Relaxed structures from a DFT study of RuCp2 adsorbed on fluorinated wurtzite ZnO(10-10), with 11.9 F per nm²

They can include metastable forms and reference structures, such as a clean host or a free molecule. Learned potentials proposed many of the starting structures, and made any amorphous part.

A slab (C10F32H10O48RuZn64), relaxed in r2SCAN+rVV10 with the first 72 atoms held:
165
Lattice="12.9027 0 0 0 10.3924 0 0 0 34" pbc="T T F"
F 0.228 5.084 5
F 6.679 5.086 5.002
F 0.231 10.291 5
F 6.679 10.28 5.001
F 3.348 4.795 5.56
F 9.8 4.792 5.567
F 3.35 9.99 5.565
F 9.803 9.985 5.575
Zn 5.143 0.086 6.165
Zn 11.598 0.092 6.163
Zn 5.142 5.278 6.165
Zn 11.596 5.282 6.166
Zn 1.609 5.006 6.352
Zn 8.059 5.004 6.354
Zn 1.609 10.204 6.354
Zn 8.057 10.197 6.355
O 4.894 1.881 6.752
O 11.345 1.885 6.753
O 4.891 7.072 6.755
O 11.343 7.074 6.755
F 1.657 1.815 6.924
F 8.106 1.809 6.923
F 1.655 7.01 6.924
F 8.105 7.008 6.924
Zn 6.365 2.623 7.646
Zn 12.816 2.628 7.646
O 0.067 4.546 7.565
O 6.515 4.541 7.564
Zn 6.362 7.818 7.645
Zn 12.815 7.821 7.645
O 0.065 9.74 7.562
O 6.511 9.736 7.564
Zn 3.394 2.386 7.68
Zn 9.843 2.387 7.68
Zn 3.392 7.582 7.68
Zn 9.842 7.583 7.68
F 2.96 4.326 7.984
F 9.396 4.321 7.989
F 2.952 9.521 7.987
F 9.393 9.515 7.994
Zn 0.012 5.168 9.414
Zn 6.463 5.165 9.413
Zn 0.011 10.362 9.412
Zn 6.462 10.361 9.413
O 0.015 1.943 9.505
O 6.466 1.941 9.506
O 0.015 7.141 9.506
O 6.466 7.138 9.506
O 3.229 1.921 9.574
O 9.68 1.92 9.573
O 3.228 7.118 9.574
O 9.68 7.115 9.574
Zn 3.212 5.186 9.766
Zn 9.664 5.185 9.766
Zn 3.213 10.382 9.767
Zn 9.664 10.382 9.767
Zn 1.595 2.583 10.441
Zn 4.875 2.57 10.447
Zn 8.046 2.583 10.441
Zn 11.327 2.569 10.447
Zn 1.595 7.781 10.441
Zn 4.876 7.765 10.447
Zn 8.047 7.78 10.441
Zn 11.326 7.766 10.447
O 1.552 4.545 10.519
O 4.884 4.542 10.481
O 8.002 4.544 10.52
O 11.336 4.541 10.481
O 1.551 9.742 10.519
O 4.884 9.737 10.481
O 8.002 9.741 10.52
O 11.336 9.738 10.481
O 1.623 1.958 12.287
O 4.915 1.952 12.31
O 8.033 1.982 12.323
Zn 4.876 5.186 12.341
O 1.573 7.127 12.297
O 8.005 7.143 12.308
O 11.33 7.117 12.338
O 4.884 7.157 12.332
Zn 4.885 10.375 12.349
Zn 11.347 10.378 12.348
Zn 1.555 0 12.385
Zn 8.005 0.016 12.374
O 11.348 1.967 12.36
Zn 11.34 5.144 12.352
Zn 1.539 5.168 12.386
Zn 8.025 5.178 12.386
Zn 9.669 7.83 13.019
Zn 3.252 2.59 13.085
Zn 3.211 7.81 13.06
Zn 9.681 2.554 13.153
O 3.212 4.539 13.22
O 3.222 9.75 13.232
O 9.671 9.76 13.203
O 9.691 4.516 13.294
O 6.441 4.567 13.328
O 12.894 9.732 13.305
O 6.45 9.756 13.336
Zn 0.065 2.503 13.412
Zn 6.458 2.592 13.383
O 12.875 4.486 13.375
Zn 0.025 7.786 13.37
Zn 6.458 7.786 13.394
F 9.356 7.08 14.836
F 9.411 1.681 14.942
F 3.555 1.834 14.887
F 3.166 7.001 14.87
O 0.529 1.707 15.076
Zn 3.365 5.011 15.102
Zn 9.817 5.123 15.11
Zn 9.854 10.113 15.133
Zn 3.347 10.234 15.122
Zn 6.319 0.062 15.184
O 6.504 1.984 15.226
Zn 12.797 5.218 15.17
Zn 6.268 5.269 15.168
O 0.215 7.12 15.161
Zn 12.776 10.344 15.248
O 6.432 7.189 15.253
F 1.626 4.519 15.932
F 8.063 4.582 15.86
F 8.075 9.67 15.911
O 11.336 9.389 15.954
F 1.689 9.582 15.963
O 4.831 4.506 16.09
O 4.845 9.734 16.097
O 11.24 5.336 16.31
Zn 7.958 2.549 16.405
Zn 7.929 7.68 16.449
Zn 1.413 2.521 16.508
Zn 4.972 2.652 16.53
Zn 11.474 7.526 16.511
Zn 1.584 7.608 16.454
Zn 5.026 7.912 16.616
F 3.12 2.352 17.329
F 9.644 2.884 17.26
F 3.27 7.417 17.346
F 9.598 7.487 17.341
F 12.745 3.039 17.561
F 6.534 2.53 17.76
F 0.126 7.525 17.771
F 6.55 7.705 17.836
Zn 11.111 4.125 17.86
H 8.771 5.082 18.041
H 0.376 5.16 18.575
C 8.917 5.043 19.108
H 8.786 2.852 19.562
C 12.884 5.083 19.576
H 9.037 7.203 19.63
C 8.886 3.861 19.925
H 0.009 2.878 19.985
C 9.001 6.179 19.961
H 12.627 7.224 20.105
C 12.731 3.877 20.346
Ru 10.786 4.934 20.312
C 12.592 6.193 20.416
C 8.944 4.275 21.28
C 9.017 5.704 21.303
C 12.356 4.253 21.663
C 12.269 5.681 21.705
H 8.938 3.626 22.142
H 9.084 6.319 22.187
H 12.164 3.58 22.484
H 11.992 6.27 22.566

A slab (C10F32H10O48RuZn64), relaxed in r2SCAN+rVV10 with the first 72 atoms held:
165
Lattice="12.9027 0 0 0 10.3924 0 0 0 34" pbc="T T F"
F 0.228 5.084 5
F 6.679 5.086 5.002
F 0.231 10.291 5
F 6.679 10.28 5.001
F 3.348 4.795 5.56
F 9.8 4.792 5.567
F 3.35 9.99 5.565
F 9.803 9.985 5.575
Zn 5.143 0.086 6.165
Zn 11.598 0.092 6.163
Zn 5.142 5.278 6.165
Zn 11.596 5.282 6.166
Zn 1.609 5.006 6.352
Zn 8.059 5.004 6.354
Zn 1.609 10.204 6.354
Zn 8.057 10.197 6.355
O 4.894 1.881 6.752
O 11.345 1.885 6.753
O 4.891 7.072 6.755
O 11.343 7.074 6.755
F 1.657 1.815 6.924
F 8.106 1.809 6.923
F 1.655 7.01 6.924
F 8.105 7.008 6.924
Zn 6.365 2.623 7.646
Zn 12.816 2.628 7.646
O 0.067 4.546 7.565
O 6.515 4.541 7.564
Zn 6.362 7.818 7.645
Zn 12.815 7.821 7.645
O 0.065 9.74 7.562
O 6.511 9.736 7.564
Zn 3.394 2.386 7.68
Zn 9.843 2.387 7.68
Zn 3.392 7.582 7.68
Zn 9.842 7.583 7.68
F 2.96 4.326 7.984
F 9.396 4.321 7.989
F 2.952 9.521 7.987
F 9.393 9.515 7.994
Zn 0.012 5.168 9.414
Zn 6.463 5.165 9.413
Zn 0.011 10.362 9.412
Zn 6.462 10.361 9.413
O 0.015 1.943 9.505
O 6.466 1.941 9.506
O 0.015 7.141 9.506
O 6.466 7.138 9.506
O 3.229 1.921 9.574
O 9.68 1.92 9.573
O 3.228 7.118 9.574
O 9.68 7.115 9.574
Zn 3.212 5.186 9.766
Zn 9.664 5.185 9.766
Zn 3.213 10.382 9.767
Zn 9.664 10.382 9.767
Zn 1.595 2.583 10.441
Zn 4.875 2.57 10.447
Zn 8.046 2.583 10.441
Zn 11.327 2.569 10.447
Zn 1.595 7.781 10.441
Zn 4.876 7.765 10.447
Zn 8.047 7.78 10.441
Zn 11.326 7.766 10.447
O 1.552 4.545 10.519
O 4.884 4.542 10.481
O 8.002 4.544 10.52
O 11.336 4.541 10.481
O 1.551 9.742 10.519
O 4.884 9.737 10.481
O 8.002 9.741 10.52
O 11.336 9.738 10.481
O 1.543 1.944 12.306
O 4.876 1.948 12.339
O 11.324 1.944 12.341
O 8.008 1.958 12.313
Zn 4.889 5.185 12.346
O 1.622 7.148 12.281
O 4.911 7.151 12.314
O 8.022 7.155 12.307
Zn 4.885 10.363 12.346
Zn 11.345 10.367 12.35
Zn 1.55 5.192 12.386
Zn 8.02 5.19 12.381
Zn 11.357 5.163 12.354
O 11.369 7.148 12.351
Zn 1.543 10.373 12.387
Zn 8.023 10.386 12.379
Zn 3.201 2.618 13.034
Zn 9.664 2.614 13.072
Zn 3.244 7.773 13.1
Zn 9.686 7.766 13.072
O 3.225 4.551 13.225
O 9.685 4.551 13.236
O 3.214 9.726 13.214
O 9.685 9.714 13.24
O 6.449 4.549 13.329
O 12.901 4.522 13.334
O 6.455 9.747 13.329
Zn 0.006 2.563 13.415
Zn 6.453 2.581 13.395
Zn 0.071 7.763 13.384
Zn 6.467 7.771 13.387
O 12.878 9.736 13.382
F 2.966 1.791 14.83
F 9.418 1.739 14.852
F 3.541 6.99 14.896
F 9.393 6.968 14.865
Zn 3.366 4.987 15.125
Zn 9.863 5.056 15.133
O 0.588 7.015 15.054
Zn 9.831 10.141 15.111
Zn 3.372 10.233 15.088
Zn 6.323 0.046 15.175
O 0.032 1.908 15.249
O 6.493 1.967 15.247
Zn 6.318 5.224 15.182
Zn 12.84 5.271 15.211
O 6.467 7.148 15.23
Zn 12.733 10.358 15.251
F 1.679 4.332 15.913
F 8.106 4.461 15.877
F 8.071 9.683 15.926
F 1.642 9.768 15.94
O 4.861 4.469 16.091
O 11.361 4.508 16.057
O 4.84 9.719 16.062
O 11.228 9.89 16.291
Zn 8.029 2.465 16.415
Zn 1.581 2.356 16.452
Zn 1.526 7.75 16.493
Zn 7.879 7.659 16.457
Zn 4.961 7.862 16.517
Zn 5.103 2.667 16.638
Zn 11.569 2.675 16.55
F 3.318 2.153 17.282
F 9.759 2.375 17.263
F 3.196 7.532 17.358
F 9.519 7.566 17.356
F 0.163 2.407 17.815
F 6.661 2.47 17.811
F 6.45 7.726 17.798
F 0.117 8.081 17.76
Zn 11.146 8.694 17.793
H 9.468 0.076 17.98
H 11.394 6.445 18.647
C 9.686 0.063 19.035
H 11.763 0.934 19.136
C 11.224 6.85 19.635
C 10.892 0.551 19.65
H 7.768 9.718 19.904
H 9.078 6.338 19.994
C 8.761 10.113 20.058
H 0.332 7.644 20.211
Ru 10.543 8.855 20.326
C 10.01 6.724 20.374
C 12.218 7.425 20.494
C 10.696 0.515 21.056
C 9.384 0.004 21.309
C 10.258 7.201 21.693
H 11.413 0.82 21.802
C 11.62 7.634 21.767
H 8.943 10.242 22.281
H 9.534 7.245 22.493
H 12.106 8.057 22.633

A slab (C10F32H10O48RuZn64), relaxed in r2SCAN+rVV10 with the first 72 atoms held:
165
Lattice="12.9027 0 0 0 10.3924 0 0 0 34" pbc="T T F"
F 0.228 5.084 5
F 6.679 5.086 5.002
F 0.231 10.291 5
F 6.679 10.28 5.001
F 3.348 4.795 5.56
F 9.8 4.792 5.567
F 3.35 9.99 5.565
F 9.803 9.985 5.575
Zn 5.143 0.086 6.165
Zn 11.598 0.092 6.163
Zn 5.142 5.278 6.165
Zn 11.596 5.282 6.166
Zn 1.609 5.006 6.352
Zn 8.059 5.004 6.354
Zn 1.609 10.204 6.354
Zn 8.057 10.197 6.355
O 4.894 1.881 6.752
O 11.345 1.885 6.753
O 4.891 7.072 6.755
O 11.343 7.074 6.755
F 1.657 1.815 6.924
F 8.106 1.809 6.923
F 1.655 7.01 6.924
F 8.105 7.008 6.924
Zn 6.365 2.623 7.646
Zn 12.816 2.628 7.646
O 0.067 4.546 7.565
O 6.515 4.541 7.564
Zn 6.362 7.818 7.645
Zn 12.815 7.821 7.645
O 0.065 9.74 7.562
O 6.511 9.736 7.564
Zn 3.394 2.386 7.68
Zn 9.843 2.387 7.68
Zn 3.392 7.582 7.68
Zn 9.842 7.583 7.68
F 2.96 4.326 7.984
F 9.396 4.321 7.989
F 2.952 9.521 7.987
F 9.393 9.515 7.994
Zn 0.012 5.168 9.414
Zn 6.463 5.165 9.413
Zn 0.011 10.362 9.412
Zn 6.462 10.361 9.413
O 0.015 1.943 9.505
O 6.466 1.941 9.506
O 0.015 7.141 9.506
O 6.466 7.138 9.506
O 3.229 1.921 9.574
O 9.68 1.92 9.573
O 3.228 7.118 9.574
O 9.68 7.115 9.574
Zn 3.212 5.186 9.766
Zn 9.664 5.185 9.766
Zn 3.213 10.382 9.767
Zn 9.664 10.382 9.767
Zn 1.595 2.583 10.441
Zn 4.875 2.57 10.447
Zn 8.046 2.583 10.441
Zn 11.327 2.569 10.447
Zn 1.595 7.781 10.441
Zn 4.876 7.765 10.447
Zn 8.047 7.78 10.441
Zn 11.326 7.766 10.447
O 1.552 4.545 10.519
O 4.884 4.542 10.481
O 8.002 4.544 10.52
O 11.336 4.541 10.481
O 1.551 9.742 10.519
O 4.884 9.737 10.481
O 8.002 9.741 10.52
O 11.336 9.738 10.481
O 1.622 1.953 12.281
O 4.911 1.956 12.314
O 8.02 1.957 12.307
Zn 4.884 5.166 12.347
Zn 11.347 5.172 12.348
O 1.543 7.141 12.306
O 4.875 7.144 12.34
O 11.324 7.141 12.341
O 8.007 7.155 12.314
Zn 4.888 10.382 12.346
O 11.37 1.951 12.351
Zn 1.545 5.178 12.387
Zn 8.02 5.191 12.377
Zn 1.55 10.389 12.385
Zn 8.019 10.385 12.381
Zn 11.356 10.358 12.355
Zn 3.201 7.815 13.034
Zn 3.244 2.576 13.103
Zn 9.685 2.569 13.066
Zn 9.663 7.81 13.074
O 3.214 4.53 13.216
O 9.685 4.517 13.23
O 3.225 9.748 13.225
O 9.684 9.747 13.238
O 6.455 4.549 13.33
O -0.001 9.719 13.335
O 6.449 9.746 13.33
Zn 0.072 2.568 13.385
Zn 6.466 2.573 13.389
O 12.879 4.542 13.381
Zn 0.007 7.761 13.416
Zn 6.452 7.777 13.395
F 2.965 6.989 14.831
F 3.544 1.794 14.898
F 9.386 1.774 14.859
F 9.417 6.931 14.853
O 0.595 1.822 15.055
Zn 9.831 4.94 15.099
Zn 3.37 5.039 15.09
Zn 3.364 10.184 15.126
Zn 9.86 10.257 15.135
Zn 6.314 0.025 15.183
Zn 12.842 0.08 15.21
O 6.462 1.949 15.234
Zn 6.325 5.242 15.174
O 6.494 7.163 15.248
Zn 12.733 5.163 15.25
O 0.031 7.106 15.251
F 8.073 4.478 15.921
F 1.641 4.577 15.945
F 1.677 9.529 15.916
F 8.104 9.659 15.879
O 4.84 4.53 16.064
O 4.858 9.662 16.092
O 11.362 9.711 16.055
O 11.227 4.673 16.276
Zn 8.029 7.662 16.416
Zn 7.882 2.457 16.454
Zn 1.522 2.56 16.5
Zn 4.963 2.673 16.518
Zn 1.579 7.553 16.457
Zn 11.571 7.88 16.55
Zn 5.101 7.86 16.639
F 3.316 7.348 17.285
F 9.761 7.581 17.262
F 3.196 2.343 17.359
F 9.522 2.333 17.351
F 6.458 2.559 17.8
F 0.106 2.886 17.762
Zn 11.13 3.488 17.787
F 0.157 7.605 17.817
F 6.661 7.665 17.811
H 9.503 5.26 17.901
H 11.428 1.249 18.679
C 9.634 5.222 18.97
H 11.646 6.193 19.253
C 11.239 1.662 19.66
H 7.692 4.365 19.66
C 10.756 5.761 19.69
C 8.645 4.81 19.905
H 9.117 1.062 20.023
H 0.31 2.55 20.227
Ru 10.468 3.649 20.308
C 10.029 1.498 20.398
C 12.205 2.296 20.51
C 10.444 5.691 21.074
C 9.145 5.106 21.207
C 10.251 2.012 21.708
C 11.594 2.505 21.777
H 11.078 6.019 21.883
H 8.631 4.912 22.136
H 9.525 2.039 22.505
H 12.057 2.964 22.636

A slab (C10F32H10O48RuZn64), relaxed in r2SCAN+rVV10 with the first 72 atoms held:
165
Lattice="12.9027 0 0 0 10.3924 0 0 0 34" pbc="T T F"
F 0.228 5.084 5
F 6.679 5.086 5.002
F 0.231 10.291 5
F 6.679 10.28 5.001
F 3.348 4.795 5.56
F 9.8 4.792 5.567
F 3.35 9.99 5.565
F 9.803 9.985 5.575
Zn 5.143 0.086 6.165
Zn 11.598 0.092 6.163
Zn 5.142 5.278 6.165
Zn 11.596 5.282 6.166
Zn 1.609 5.006 6.352
Zn 8.059 5.004 6.354
Zn 1.609 10.204 6.354
Zn 8.057 10.197 6.355
O 4.894 1.881 6.752
O 11.345 1.885 6.753
O 4.891 7.072 6.755
O 11.343 7.074 6.755
F 1.657 1.815 6.924
F 8.106 1.809 6.923
F 1.655 7.01 6.924
F 8.105 7.008 6.924
Zn 6.365 2.623 7.646
Zn 12.816 2.628 7.646
O 0.067 4.546 7.565
O 6.515 4.541 7.564
Zn 6.362 7.818 7.645
Zn 12.815 7.821 7.645
O 0.065 9.74 7.562
O 6.511 9.736 7.564
Zn 3.394 2.386 7.68
Zn 9.843 2.387 7.68
Zn 3.392 7.582 7.68
Zn 9.842 7.583 7.68
F 2.96 4.326 7.984
F 9.396 4.321 7.989
F 2.952 9.521 7.987
F 9.393 9.515 7.994
Zn 0.012 5.168 9.414
Zn 6.463 5.165 9.413
Zn 0.011 10.362 9.412
Zn 6.462 10.361 9.413
O 0.015 1.943 9.505
O 6.466 1.941 9.506
O 0.015 7.141 9.506
O 6.466 7.138 9.506
O 3.229 1.921 9.574
O 9.68 1.92 9.573
O 3.228 7.118 9.574
O 9.68 7.115 9.574
Zn 3.212 5.186 9.766
Zn 9.664 5.185 9.766
Zn 3.213 10.382 9.767
Zn 9.664 10.382 9.767
Zn 1.595 2.583 10.441
Zn 4.875 2.57 10.447
Zn 8.046 2.583 10.441
Zn 11.327 2.569 10.447
Zn 1.595 7.781 10.441
Zn 4.876 7.765 10.447
Zn 8.047 7.78 10.441
Zn 11.326 7.766 10.447
O 1.552 4.545 10.519
O 4.884 4.542 10.481
O 8.002 4.544 10.52
O 11.336 4.541 10.481
O 1.551 9.742 10.519
O 4.884 9.737 10.481
O 8.002 9.741 10.52
O 11.336 9.738 10.481
O 1.551 1.966 12.317
O 8.002 1.964 12.316
O 11.341 1.956 12.349
Zn 4.905 5.177 12.341
Zn 11.354 5.177 12.342
O 1.548 7.159 12.315
O 4.894 7.153 12.348
O 8.002 7.162 12.316
O 11.341 7.153 12.348
Zn 4.908 10.379 12.337
Zn 11.351 10.372 12.344
Zn 1.565 0.002 12.37
Zn 8.02 -0.001 12.373
O 4.893 1.961 12.35
Zn 1.567 5.195 12.371
Zn 8.022 5.197 12.371
Zn 3.214 7.799 13.041
Zn 3.215 2.608 13.051
Zn 9.666 2.605 13.052
Zn 9.667 7.801 13.054
O 3.235 4.547 13.219
O 9.685 4.544 13.219
O 3.237 9.74 13.205
O 9.683 9.74 13.225
O 0.007 4.556 13.342
O 6.461 4.56 13.344
O 0.007 9.754 13.341
O 6.458 9.757 13.348
Zn 0.011 2.585 13.417
Zn 6.468 2.589 13.416
Zn 0.012 7.783 13.416
Zn 6.467 7.785 13.413
F 2.973 6.97 14.848
F 2.976 1.759 14.851
F 9.411 1.76 14.85
F 9.41 6.955 14.851
Zn 3.406 5.012 15.102
Zn 9.855 5.001 15.106
Zn 3.412 10.192 15.082
Zn 9.85 10.199 15.112
Zn 12.811 0.05 15.189
Zn 6.358 0.053 15.19
Zn 12.809 5.248 15.187
Zn 6.367 5.259 15.184
O 0.065 1.971 15.276
O 6.516 1.976 15.277
O 0.061 7.168 15.273
O 6.516 7.182 15.277
F 8.116 4.449 15.9
F 1.669 4.454 15.892
F 1.674 9.632 15.875
F 8.111 9.653 15.918
O 4.885 4.543 16.089
O 11.332 4.518 16.087
O 4.873 9.732 16.106
O 11.332 9.714 16.087
Zn 1.615 2.452 16.447
Zn 8.073 2.448 16.461
Zn 1.614 7.637 16.451
Zn 8.072 7.642 16.461
Zn 5.149 2.733 16.625
Zn 5.143 7.917 16.638
Zn 11.6 2.719 16.659
Zn 11.599 7.916 16.658
F 9.803 2.248 17.282
F 3.354 2.29 17.274
F 3.353 7.432 17.277
F 9.8 7.449 17.283
F 0.251 2.565 17.829
F 6.681 2.557 17.827
F 0.245 7.73 17.828
F 6.681 7.739 17.83
H 2.95 10.151 18.031
H 6.401 10.315 18.654
C 2.694 10.14 19.08
H 2.485 1.922 19.564
H 2.714 7.959 19.575
C 6.229 10.322 19.72
C 2.468 0.897 19.898
C 2.591 8.978 19.905
H 6.034 2.105 20.175
H 6.261 8.149 20.229
C 6.026 1.087 20.531
C 6.148 9.169 20.56
Ru 4.237 10.227 20.607
C 2.23 0.445 21.231
C 2.306 9.411 21.235
C 5.817 0.651 21.875
C 5.893 9.616 21.893
H 2.031 1.072 22.085
H 2.176 8.771 22.094
H 5.633 1.287 22.726
H 5.774 8.986 22.76
